Relaxed structures: In0.5625Ga0.4375As/AlAs0.4375Sb0.5625 on In0.625Al0.375As(001)

Each layer is strained to the substrate's lattice, and an alloy is one quasirandom cell.

A superlattice of the two layers (Al24As33Ga11In13Sb15), relaxed in r2SCAN:
96
Lattice="8.3835 0 0 0 8.3835 0 0 0 35.4362" pbc="T T T"
In 0.004 4.14 0.703
In 8.353 0.037 0.822
Ga 4.188 4.204 0.789
In 4.221 8.375 0.898
As 6.217 4.177 2.224
As 2.17 4.258 2.19
As 2.076 8.3 2.375
As 6.308 0.018 2.461
Ga 6.274 2.169 3.718
Ga 2.094 6.219 3.675
Ga 6.291 6.218 3.673
In 2.109 2.149 3.755
As 4.196 6.185 5.022
As 8.381 6.172 5.032
As 4.311 2.194 5.178
As 8.266 2.204 5.158
Ga 4.228 4.237 6.534
Ga 8.347 4.228 6.542
In 4.232 8.335 6.543
In 8.338 8.341 6.554
As 2.1 4.2 7.829
As 6.284 4.302 7.947
As 2.107 0.006 8.039
As 6.27 8.278 8.16
In 2.122 2.172 9.498
In 6.271 2.162 9.502
In 2.119 6.225 9.494
Ga 6.271 6.225 9.491
As 8.276 6.248 10.889
As 0.004 2.118 11.022
As 4.307 6.16 10.978
As 4.198 2.223 11.103
Ga 4.243 4.233 12.526
In 8.336 4.233 12.538
In 4.231 8.345 12.452
In 8.341 8.329 12.468
As 2.199 4.319 13.907
As 2.102 8.259 13.953
As 6.189 4.201 14.069
As 6.277 8.379 14.075
In 2.113 2.109 15.327
Ga 6.263 2.083 15.411
Ga 2.136 6.278 15.39
Ga 6.254 6.305 15.432
As 0.016 6.296 16.736
As 4.261 2.072 16.846
As 8.307 2.091 16.798
As 4.179 6.313 16.831
Al 4.216 4.183 18.13
Al 8.357 4.21 18.076
Al 0.06 8.371 18.137
Al 4.12 0.014 18.218
As 2.063 0.03 19.604
Sb 2.074 4.173 19.631
Sb 6.312 0.001 19.709
Sb 6.309 4.186 19.722
Al 2.082 6.403 21.041
Al 2.01 1.994 21.132
Al 6.405 2.086 21.319
Al 6.288 6.291 21.278
As 0.083 2.075 22.687
Sb 4.141 2.078 22.712
Sb 0.076 6.299 22.738
Sb 4.104 6.305 22.733
Al 0.115 0.122 24.193
Al 0.128 4.063 24.171
Al 4.064 0.009 24.323
Al 4.049 4.182 24.297
As 2.045 0.037 25.725
Sb 6.323 0.037 25.691
As 2.043 4.153 25.725
Sb 6.322 4.157 25.695
Al 1.988 6.29 27.034
Al 2.074 2.092 27.132
Al 6.425 6.304 27.224
Al 6.293 2.08 27.322
As 0.056 2.075 28.589
As 4.124 2.071 28.555
As 0.078 6.316 28.601
Sb 4.146 6.302 28.583
Al 0.046 4.187 29.897
Al 0.116 0.016 30.008
Al 4.155 4.056 29.992
Al 4.059 0.127 30.07
As 2.075 0.061 31.544
Sb 6.291 0.057 31.491
Sb 6.323 4.129 31.476
Sb 2.067 4.158 31.564
Al 2.126 6.409 32.948
Al 6.254 6.28 32.973
Al 1.993 2.002 33.099
Al 6.408 2.096 33.163
Sb 8.382 6.327 34.467
As 0.025 2.045 34.567
Sb 4.183 2.145 34.613
Sb 4.191 6.245 34.583
